Relaxed structures from a DFT study of a vacancy of O in GeO2 (P42/mnm)

They can include metastable forms, forms that only their symmetry keeps from distorting, and reference structures, such as a clean host or a free molecule. Many lattices were held, and may come from another functional. Learned potentials proposed many of the starting structures, and made any amorphous part.

A supercell with the defect (120 Ge and 239 O atoms), relaxed in r2SCAN:
359
Lattice="-13.2349 -4.4116 8.6103 -4.4116 13.2349 8.6103 -4.4116 13.2349 -8.6103" pbc="T T T"
O -5.267 14.092 -7.174
O -5.752 11.883 -5.736
Ge -4.412 13.234 -5.74
O -5.759 16.299 -5.738
Ge -2.207 6.618 -4.305
O -3.555 7.966 -4.306
O -5.27 9.678 -4.305
Ge -6.619 11.03 -4.306
O -7.972 12.373 -4.308
O -5.264 14.092 -4.303
Ge -6.621 15.438 -4.307
O -7.966 16.791 -4.304
O -3.062 5.761 -2.871
O -5.763 7.473 -2.87
Ge -8.825 8.825 -2.872
Ge -4.419 8.817 -2.873
O -11.884 10.174 -2.88
O -7.473 10.171 -2.871
O -10.174 11.885 -2.879
O -5.76 11.886 -2.87
Ge -8.826 13.232 -2.873
Ge -4.412 13.234 -2.87
O -7.475 14.582 -2.87
O -10.172 16.296 -2.87
O -5.762 16.296 -2.871
Ge -8.823 17.646 -2.871
O -7.474 18.996 -2.87
O -5.268 5.271 -1.435
Ge -6.62 6.615 -1.436
Ge -2.206 6.616 -1.436
O -7.966 7.967 -1.436
O -3.555 7.967 -1.437
O -14.091 9.681 -1.436
O -9.68 9.681 -1.436
O -5.268 9.68 -1.437
Ge -11.03 11.028 -1.441
Ge -6.619 11.029 -1.436
O -12.378 12.377 -1.436
O -7.967 12.378 -1.436
O -9.68 14.091 -1.436
O -5.266 14.091 -1.435
Ge -11.028 15.439 -1.435
Ge -6.619 15.441 -1.436
O -7.967 16.79 -1.435
O -9.679 18.502 -1.435
Ge -6.619 19.854 -1.435
O -7.966 21.202 -1.435
Ge 0 0.001 0
O -5.76 3.069 0
O -1.348 3.063 0
Ge -8.823 4.41 0
Ge -4.412 4.411 0
O -7.476 5.761 0
O -3.063 5.762 0
O -14.583 7.474 0
O -10.172 7.475 0
O -5.763 7.474 0
Ge -13.234 8.824 0
Ge -8.824 8.823 0
Ge -4.42 8.816 0
O -16.298 10.173 0
O -11.885 10.172 0
O -7.473 10.171 0
O -14.584 11.886 0
O -10.174 11.885 0
O -5.76 11.884 0
Ge -13.234 13.234 0
Ge -8.825 13.233 0
Ge -4.416 13.233 0
O -11.886 14.584 0
O -7.474 14.583 0
O -10.172 16.297 0
O -5.761 16.297 0
Ge -13.229 17.642 0
Ge -8.823 17.646 0
O -11.885 18.993 0
O -7.474 18.995 0
O -10.17 20.707 0
Ge -8.825 22.059 0
O -5.253 0.881 1.442
Ge -6.612 2.206 1.435
Ge -2.205 2.207 1.44
O -7.966 3.557 1.436
O -3.554 3.557 1.436
O -14.091 5.269 1.436
O -9.681 5.269 1.435
O -5.268 5.271 1.435
Ge -15.441 6.618 1.435
Ge -11.029 6.618 1.435
Ge -6.62 6.615 1.436
Ge -2.206 6.616 1.436
O -16.787 7.968 1.436
O -12.378 7.967 1.436
O -7.966 7.967 1.436
O -3.555 7.967 1.437
O -14.091 9.681 1.436
O -9.68 9.681 1.436
O -5.268 9.68 1.437
Ge -15.44 11.029 1.435
Ge -11.03 11.028 1.441
Ge -6.619 11.029 1.436
O -16.788 12.379 1.435
O -12.378 12.378 1.436
O -7.967 12.378 1.435
O -14.092 14.09 1.436
O -9.68 14.091 1.435
O -5.266 14.091 1.435
Ge -15.44 15.439 1.435
Ge -11.028 15.439 1.435
Ge -6.619 15.441 1.436
O -12.376 16.788 1.436
O -7.967 16.79 1.435
O -14.091 18.495 1.436
O -9.679 18.502 1.435
Ge -11.025 19.849 1.436
Ge -6.619 19.854 1.435
O -12.367 21.194 1.438
O -7.966 21.202 1.435
O -9.679 22.915 1.436
Ge -11.028 24.27 1.435
Ge -4.428 -0.016 2.863
O -7.474 1.349 2.868
O -3.063 1.349 2.874
O -10.174 3.065 2.872
O -5.763 3.068 2.874
Ge -13.235 4.412 2.871
Ge -8.824 4.411 2.869
Ge -4.413 4.411 2.871
O -16.295 5.762 2.871
O -11.887 5.761 2.871
O -7.476 5.761 2.871
O -3.062 5.761 2.87
O -14.58 7.477 2.87
O -10.174 7.475 2.872
O -5.763 7.473 2.87
Ge -13.23 8.828 2.871
Ge -8.825 8.825 2.872
Ge -4.419 8.817 2.873
O -16.298 10.173 2.871
O -11.884 10.174 2.88
O -7.473 10.171 2.87
O -14.584 11.885 2.872
O -10.174 11.885 2.879
O -5.76 11.886 2.87
Ge -17.646 13.234 2.87
Ge -13.233 13.233 2.872
Ge -8.826 13.232 2.873
Ge -4.412 13.234 2.87
O -16.298 14.584 2.87
O -11.887 14.584 2.87
O -7.475 14.582 2.87
O -14.584 16.297 2.87
O -10.172 16.296 2.871
O -5.762 16.296 2.871
Ge -13.233 17.644 2.872
Ge -8.823 17.646 2.871
O -11.886 18.993 2.87
O -7.474 18.996 2.87
O -14.587 20.709 2.867
O -10.17 20.708 2.872
Ge -13.233 22.059 2.867
Ge -8.823 22.059 2.87
O -11.885 23.408 2.867
O -7.967 -0.857 4.299
O -9.681 0.855 4.304
O -5.273 0.85 4.303
Ge -11.028 2.205 4.305
Ge -6.616 2.204 4.304
O -12.377 3.558 4.307
O -7.967 3.554 4.304
O -14.091 5.272 4.307
O -9.682 5.268 4.307
O -5.268 5.27 4.306
Ge -15.434 6.625 4.302
Ge -11.029 6.617 4.306
Ge -6.619 6.617 4.306
Ge -2.207 6.618 4.305
O -16.784 7.968 4.308
O -12.38 7.963 4.308
O -7.967 7.966 4.306
O -3.555 7.966 4.306
O -14.095 9.678 4.308
O -9.679 9.68 4.311
O -5.27 9.678 4.305
Ge -15.441 11.029 4.306
Ge -11.024 11.034 4.333
Ge -6.619 11.03 4.306
O -16.789 12.378 4.307
O -12.379 12.378 4.311
O -7.973 12.373 4.308
O -18.504 14.093 4.304
O -14.093 14.09 4.307
O -9.685 14.085 4.308
O -5.264 14.092 4.303
Ge -15.44 15.44 4.305
Ge -11.028 15.439 4.306
Ge -6.621 15.438 4.306
O -16.789 16.793 4.303
O -12.379 16.789 4.306
O -7.966 16.791 4.304
O -14.094 18.503 4.303
O -9.68 18.505 4.305
Ge -15.441 19.852 4.304
Ge -11.03 19.852 4.304
O -16.792 21.198 4.302
O -12.379 21.201 4.304
O -14.09 22.915 4.3
O -10.172 -1.35 5.739
Ge -13.235 -0.001 5.74
Ge -8.822 -0.001 5.738
O -11.886 1.349 5.74
O -7.475 1.349 5.74
O -14.584 3.063 5.741
O -10.172 3.062 5.74
Ge -13.236 4.411 5.741
Ge -8.821 4.409 5.738
O -16.301 5.757 5.729
O -11.894 5.771 5.749
O -7.475 5.758 5.74
O -10.175 7.474 5.744
O -5.759 7.473 5.739
Ge -13.222 8.835 5.74
Ge -8.822 8.824 5.743
Ge -4.412 8.824 5.741
O -16.288 10.165 5.749
O -11.894 10.164 5.748
O -7.473 10.173 5.743
O -14.585 11.883 5.744
O -5.753 11.883 5.735
Ge -17.65 13.237 5.738
Ge -13.234 13.236 5.743
Ge -8.841 13.218 5.747
Ge -4.412 13.234 5.74
O -16.3 14.585 5.739
O -11.886 14.584 5.742
O -7.474 14.584 5.736
O -18.996 16.299 5.739
O -14.586 16.3 5.738
O -10.175 16.303 5.736
O -5.759 16.299 5.738
Ge -17.647 17.647 5.74
Ge -13.235 17.646 5.741
Ge -8.825 17.646 5.74
O -16.298 18.996 5.739
O -11.888 18.996 5.739
O -18.992 20.712 5.741
O -14.585 20.71 5.739
Ge -17.642 22.063 5.739
O -14.578 7.478 5.756
O -10.19 11.869 5.784
Ge -11.029 -2.206 7.175
O -12.377 -0.856 7.175
O -14.091 0.858 7.175
O -9.68 0.855 7.175
Ge -11.028 2.204 7.175
O -12.378 3.557 7.176
O -7.965 3.553 7.174
O -14.097 5.268 7.176
O -9.68 5.26 7.175
Ge -15.466 6.592 7.162
Ge -11.014 6.609 7.179
Ge -6.614 6.614 7.175
O -16.79 7.961 7.176
O -12.356 8.001 7.205
O -7.955 7.959 7.172
O -14.058 9.702 7.205
O -9.677 9.655 7.193
O -5.267 9.68 7.174
Ge -15.449 11.044 7.179
Ge -6.617 11.035 7.175
O -16.797 12.38 7.175
O -12.404 12.381 7.193
O -7.942 12.393 7.168
O -18.506 14.094 7.174
O -14.1 14.102 7.172
O -9.665 14.116 7.168
O -5.267 14.092 7.174
Ge -15.444 15.445 7.174
Ge -11.024 15.441 7.175
Ge -6.617 15.441 7.17
O -16.791 16.791 7.175
O -12.378 16.791 7.175
O -7.966 16.792 7.174
O -18.503 18.504 7.175
O -14.092 18.504 7.175
Ge -19.853 19.853 7.176
Ge -15.441 19.853 7.175
O -16.789 21.202 7.174
Ge -11.062 10.996 7.274
Ge -13.237 -0.002 8.61
O -11.887 1.35 8.61
O -14.585 3.063 8.61
O -10.172 3.062 8.61
Ge -13.237 4.407 8.61
O -16.308 5.75 8.61
O -11.894 5.767 8.61
O -14.616 7.441 8.611
O -10.155 7.455 8.61
Ge -13.333 8.727 8.61
Ge -8.801 8.812 8.61
O -16.292 10.165 8.61
O -7.465 10.173 8.61
O -14.604 11.903 8.61
O -5.753 11.886 8.61
O -10.108 11.951 8.61
Ge -17.652 13.24 8.61
Ge -13.247 13.257 8.61
Ge -8.798 13.259 8.61
O -16.3 14.585 8.61
O -11.886 14.592 8.61
O -7.466 14.593 8.61
O -18.996 16.298 8.61
O -14.586 16.3 8.61
Ge -17.647 17.648 8.61
O -20.708 18.995 8.61
O -16.298 18.996 8.61
Ge -11.06 10.997 9.948
O -14.091 0.858 10.045
O -12.378 3.557 10.045
O -14.097 5.268 10.045
Ge -11.014 6.609 10.041
O -16.79 7.961 10.044
O -12.355 8.001 10.015
O -14.058 9.703 10.016
O -9.677 9.655 10.028
Ge -15.449 11.044 10.042
O -16.797 12.38 10.046
O -12.404 12.381 10.027
O -18.506 14.094 10.047
O -14.1 14.102 10.048
Ge -15.444 15.445 10.046
O -16.791 16.791 10.046
Ge -15.466 6.592 10.059
O -7.942 12.393 10.053
O -10.189 11.87 11.437
O -14.584 3.063 11.48
Ge -13.236 4.411 11.48
O -16.301 5.757 11.492
O -11.894 5.771 11.472
O -14.578 7.479 11.465
Ge -13.222 8.836 11.481
O -16.287 10.165 11.472
O -11.893 10.164 11.472
O -14.585 11.883 11.477
Ge -17.65 13.237 11.482
Ge -13.234 13.236 11.478
O -16.3 14.585 11.482
O -18.996 16.299 11.482
O -14.091 5.272 12.913
Ge -15.434 6.625 12.919
O -16.784 7.968 12.913
O -14.095 9.678 12.912
Ge -15.441 11.029 12.914
Ge -11.024 11.034 12.888
O -16.789 12.378 12.913
O -18.504 14.093 12.917
O -16.295 5.762 14.349
O -16.298 10.173 14.349
O -16.787 7.968 15.785
